Relaxed point defects in WP3Si (R3m)

Each is one defect in a periodic cell, named by the atoms that it adds and removes. Nearby atoms may have rearranged, and its site needn't be the most stable one. Unless it was free, the lattice is the bulk crystal's, which may come from another functional.

P in place of one Si atom (P115Si37W38, charge +1), relaxed in r2SCAN+rVV10:
190
Lattice="11.956 8.875 0 -1.708 14.7917 0 1.708 6.9028 17.7395" pbc="T T T"
P 0.004 1.972 1.085
P 1.714 4.929 1.083
P 5.122 4.932 1.083
P 0.007 7.889 1.083
P 3.421 7.891 1.084
P 6.832 7.891 1.084
P 1.712 10.85 1.084
P 5.125 10.845 1.085
P 8.542 10.844 1.084
P 0.001 13.808 1.084
P 3.414 13.804 1.083
P 6.832 13.803 1.084
P 10.253 13.803 1.083
P 1.707 16.763 1.084
P 5.12 16.764 1.083
P 8.542 16.763 1.092
P 6.831 19.727 1.084
P 10.251 19.728 1.083
P 8.543 22.685 1.083
W 1.711 2.958 2.505
W 0.005 5.915 2.5
W 3.417 5.919 2.504
W 6.828 5.919 2.502
W 1.714 8.878 2.503
W 5.126 8.875 2.508
W 8.54 8.873 2.504
W 0.005 11.837 2.502
W 3.419 11.833 2.504
W 6.834 11.828 2.502
W 10.25 11.829 2.502
W 1.708 14.792 2.505
W 5.122 14.79 2.5
W 8.542 14.787 2.507
W 3.412 17.752 2.502
W 6.829 17.752 2.505
W 10.255 17.753 2.503
W 8.542 20.713 2.501
W 10.25 23.668 2.505
P 1.713 4.93 3.937
P 0.011 7.884 3.927
P 3.418 7.89 3.941
P 6.834 7.887 3.941
P 1.712 10.849 3.936
P 5.128 10.848 3.94
P 8.542 10.844 3.936
P 11.959 10.849 3.94
P 0.001 13.806 3.941
P 3.416 13.804 3.937
P 6.826 13.8 3.927
P 10.259 13.8 3.927
P 1.71 16.763 3.941
P 5.118 16.759 3.927
P 8.543 16.764 3.905
P 3.415 19.723 3.937
P 6.834 19.733 3.927
P 10.251 19.732 3.927
P 8.542 22.683 3.937
P 8.537 16.761 6.123
Si 1.719 4.924 6.178
Si 0.003 7.866 6.159
Si 3.404 7.889 6.185
Si 6.83 7.878 6.184
Si 1.703 10.844 6.176
Si 8.538 10.846 6.176
Si 5.128 10.85 6.183
Si 11.956 10.859 6.183
Si -0.017 13.799 6.184
Si 3.403 13.793 6.178
Si 6.81 13.806 6.16
Si 10.266 13.807 6.159
Si 5.115 16.741 6.159
Si 1.716 16.752 6.184
Si 3.414 19.717 6.177
Si 6.843 19.737 6.159
Si 10.23 19.737 6.158
Si 8.533 22.693 6.178
P 3.419 5.914 7.212
P 1.682 8.875 7.214
P 5.12 8.872 7.211
P 8.531 8.875 7.211
P -0.013 11.812 7.213
P 3.411 11.823 7.21
P 6.844 11.845 7.214
P 10.234 11.845 7.213
P 1.699 14.776 7.211
P 5.113 14.782 7.207
P 8.538 14.837 7.16
P 11.961 14.783 7.207
P 0.01 17.747 7.211
P 3.433 17.745 7.214
P 6.872 17.722 7.157
P 10.199 17.722 7.157
P 5.128 20.684 7.214
P 8.536 20.715 7.207
P 10.237 23.674 7.212
P 1.704 6.899 10.533
P 3.411 9.859 10.532
P 6.827 9.858 10.533
P 1.703 12.817 10.533
P 5.118 12.817 10.533
P 8.536 12.82 10.534
P 11.952 12.817 10.534
P -0.005 15.775 10.534
P 3.411 15.774 10.534
P 6.827 15.775 10.536
P 10.244 15.776 10.537
P 1.703 18.733 10.533
P 5.122 18.733 10.534
P 8.535 18.734 10.538
P 11.949 18.733 10.534
P 3.412 21.692 10.532
P 6.829 21.693 10.533
P 10.243 21.693 10.534
P 8.535 24.651 10.534
Si 1.704 8.873 11.557
Si 5.119 8.874 11.557
Si 3.41 11.832 11.558
Si 6.827 11.832 11.557
Si 10.245 11.833 11.559
Si 1.703 14.79 11.559
Si 5.119 14.79 11.559
Si 8.536 14.792 11.561
Si 11.954 14.79 11.56
Si -0.004 17.748 11.559
Si 3.412 17.748 11.557
Si 6.829 17.748 11.562
Si 10.243 17.749 11.561
Si 1.706 20.706 11.558
Si 5.121 20.708 11.557
Si 8.536 20.709 11.561
Si 11.952 20.708 11.558
Si 6.828 23.667 11.559
Si 10.243 23.667 11.559
P 1.709 8.876 13.799
P 5.125 8.876 13.799
P 3.417 11.834 13.8
P 6.833 11.834 13.799
P 1.709 14.792 13.801
P 5.126 14.793 13.8
P 8.541 14.792 13.801
P 11.957 14.792 13.801
P 0.001 17.75 13.8
P 3.418 17.751 13.799
P 6.834 17.75 13.802
P 10.249 17.751 13.801
P 1.709 20.709 13.799
P 5.125 20.708 13.799
P 8.541 20.709 13.802
P 11.957 20.709 13.8
P 6.834 23.667 13.8
P 10.249 23.667 13.8
P 8.541 26.626 13.8
W 1.709 6.904 15.234
W 3.416 9.861 15.234
W 1.708 12.82 15.236
W 5.125 12.821 15.234
W 8.54 12.82 15.235
W 3.416 15.779 15.235
W 6.833 15.778 15.235
W 10.248 15.778 15.235
W 1.709 18.737 15.235
W 5.125 18.737 15.235
W 8.541 18.737 15.236
W 11.957 18.736 15.235
W 3.416 21.695 15.234
W 6.832 21.695 15.236
W 10.249 21.696 15.236
W 5.124 24.654 15.234
W 8.541 24.653 15.235
W 11.955 24.653 15.234
W 10.248 27.612 15.236
P 3.419 11.834 16.649
P 6.832 11.834 16.649
P 1.708 14.793 16.649
P 5.125 14.793 16.65
P 11.958 14.794 16.649
P 3.418 17.751 16.65
P 10.249 17.75 16.65
P 1.709 20.709 16.65
P 5.124 20.708 16.649
P 8.542 20.709 16.65
P 11.957 20.709 16.649
P 3.416 23.667 16.649
P 6.833 23.668 16.649
P 8.54 26.625 16.65
P 11.958 26.625 16.649
P 1.709 8.875 16.65
P 8.541 14.792 16.65
P 6.833 17.75 16.651
P 10.249 23.667 16.652

Si in place of one P atom (P113Si39W38, charge -1), relaxed in r2SCAN+rVV10:
190
Lattice="11.956 8.875 0 -1.708 14.7917 0 1.708 6.9028 17.7395" pbc="T T T"
P 0.002 1.977 1.086
P 1.711 4.933 1.089
P 5.135 4.928 1.091
P -0.012 7.893 1.092
P 3.42 7.888 1.087
P 6.837 7.893 1.088
P 1.702 10.844 1.091
P 5.125 10.852 1.087
P 8.542 10.858 1.09
P 0 13.807 1.087
P 3.419 13.807 1.089
P 6.845 13.822 1.092
P 10.241 13.822 1.092
P 1.713 16.766 1.087
P 5.144 16.767 1.093
Si 8.545 16.765 1.085
P 6.842 19.71 1.092
P 10.243 19.711 1.093
P 8.543 22.683 1.09
W 1.711 2.959 2.503
W 0.006 5.916 2.508
W 3.422 5.917 2.503
W 6.843 5.922 2.504
W 1.71 8.868 2.504
W 5.127 8.878 2.502
W 8.542 8.882 2.503
W -0.006 11.839 2.504
W 3.415 11.833 2.503
W 6.828 11.842 2.503
W 10.256 11.842 2.503
W 1.708 14.793 2.503
W 5.123 14.791 2.507
W 8.543 14.761 2.541
W 3.42 17.744 2.504
W 6.807 17.769 2.539
W 10.28 17.768 2.538
W 8.541 20.716 2.51
W 10.251 23.672 2.503
P 1.716 4.93 3.937
P 3.423 7.888 3.937
P 6.836 7.894 3.936
P 1.705 10.845 3.934
P 5.125 10.85 3.935
P 8.542 10.857 3.934
P 11.96 10.851 3.937
P 0.002 13.809 3.937
P 3.415 13.805 3.936
P 1.711 16.766 3.936
P 8.545 16.767 3.918
P 3.426 19.722 3.934
P 8.543 22.689 3.937
P 0.02 7.879 3.954
P 6.817 13.8 3.954
P 10.27 13.8 3.955
P 5.112 16.755 3.953
P 6.837 19.744 3.954
P 10.249 19.744 3.954
Si 1.704 4.933 6.179
Si 0.003 7.888 6.189
Si 3.414 7.89 6.178
Si 6.83 7.892 6.177
Si 1.706 10.848 6.175
Si 11.954 10.85 6.178
Si 5.122 10.85 6.176
Si 8.538 10.85 6.175
Si -0.002 13.807 6.178
Si 3.415 13.809 6.177
Si 6.825 13.805 6.189
Si 10.251 13.805 6.189
Si 1.706 16.767 6.177
Si 5.117 16.763 6.188
Si 8.538 16.766 6.161
Si 3.415 19.724 6.176
Si 6.829 19.731 6.188
Si 10.247 19.73 6.188
Si 8.539 22.681 6.179
P 3.414 5.916 7.203
P 1.711 8.878 7.209
P 5.122 8.877 7.202
P 8.538 8.877 7.202
P 0.003 11.836 7.21
P 3.413 11.834 7.2
P 6.83 11.828 7.209
P 10.245 11.829 7.209
P 1.705 14.793 7.202
P 5.117 14.79 7.218
P 8.537 14.797 7.204
P 11.957 14.79 7.219
P 6.832 17.75 7.202
P 10.243 17.749 7.203
P -0.002 17.75 7.203
P 3.408 17.754 7.21
P 5.116 20.713 7.209
P 8.538 20.713 7.218
P 10.246 23.667 7.204
P 1.705 6.9 10.536
P 3.412 9.86 10.536
P 6.825 9.86 10.533
P 1.708 12.817 10.528
P 5.12 12.818 10.537
P 8.534 12.82 10.531
P 11.952 12.82 10.529
P 0 15.778 10.524
P 3.415 15.778 10.533
P 6.828 15.777 10.536
P 10.245 15.776 10.535
P 1.706 18.737 10.533
P 5.12 18.736 10.536
P 8.535 18.731 10.532
P 11.953 18.731 10.531
P 3.412 21.694 10.536
P 6.826 21.692 10.528
P 10.245 21.689 10.526
P 8.533 24.654 10.524
Si 10.245 23.668 11.545
Si 1.705 8.875 11.562
Si 5.12 8.876 11.564
Si 3.412 11.833 11.563
Si 6.829 11.833 11.562
Si 10.244 11.835 11.554
Si 1.706 14.791 11.555
Si 5.121 14.792 11.564
Si 8.537 14.792 11.562
Si 11.953 14.791 11.563
Si -0.003 17.751 11.555
Si 3.412 17.75 11.563
Si 6.828 17.75 11.563
Si 10.245 17.751 11.562
Si 1.706 20.708 11.563
Si 5.121 20.709 11.563
Si 8.535 20.707 11.554
Si 11.956 20.707 11.554
Si 6.828 23.666 11.554
P 1.711 8.876 13.802
P 5.126 8.877 13.803
P 3.418 11.835 13.803
P 6.836 11.834 13.803
P 1.716 14.791 13.793
P 5.127 14.792 13.804
P 8.542 14.794 13.803
P 11.958 14.792 13.804
P 0.002 17.757 13.793
P 3.417 17.751 13.803
P 6.833 17.752 13.803
P 10.25 17.753 13.802
P 1.711 20.71 13.803
P 5.128 20.71 13.804
P 8.539 20.708 13.793
P 11.962 20.707 13.793
P 6.829 23.666 13.793
P 10.251 23.666 13.779
P 8.542 26.632 13.793
W 1.709 6.904 15.236
W 3.416 9.863 15.236
W 1.706 12.823 15.233
W 5.126 12.82 15.236
W 8.545 12.82 15.235
W 3.415 15.778 15.236
W 6.834 15.78 15.236
W 10.25 15.781 15.237
W 1.706 18.737 15.235
W 5.124 18.737 15.237
W 8.54 18.741 15.234
W 11.958 18.74 15.233
W 3.418 21.696 15.236
W 6.837 21.698 15.233
W 10.25 21.692 15.217
W 5.128 24.653 15.235
W 8.538 24.656 15.212
W 11.961 24.657 15.212
W 10.248 27.609 15.235
P 10.25 23.669 16.623
P 1.709 8.877 16.652
P 3.415 11.837 16.653
P 6.838 11.833 16.654
P 1.701 14.799 16.652
P 5.126 14.792 16.653
P 8.543 14.793 16.653
P 11.958 14.791 16.653
P 3.414 17.75 16.655
P 6.834 17.753 16.653
P 10.25 17.757 16.654
P 1.709 20.709 16.653
P 5.129 20.712 16.653
P 8.551 20.715 16.652
P 11.95 20.714 16.652
P 3.419 23.669 16.653
P 6.844 23.673 16.652
P 8.541 26.616 16.653
P 11.958 26.616 16.652
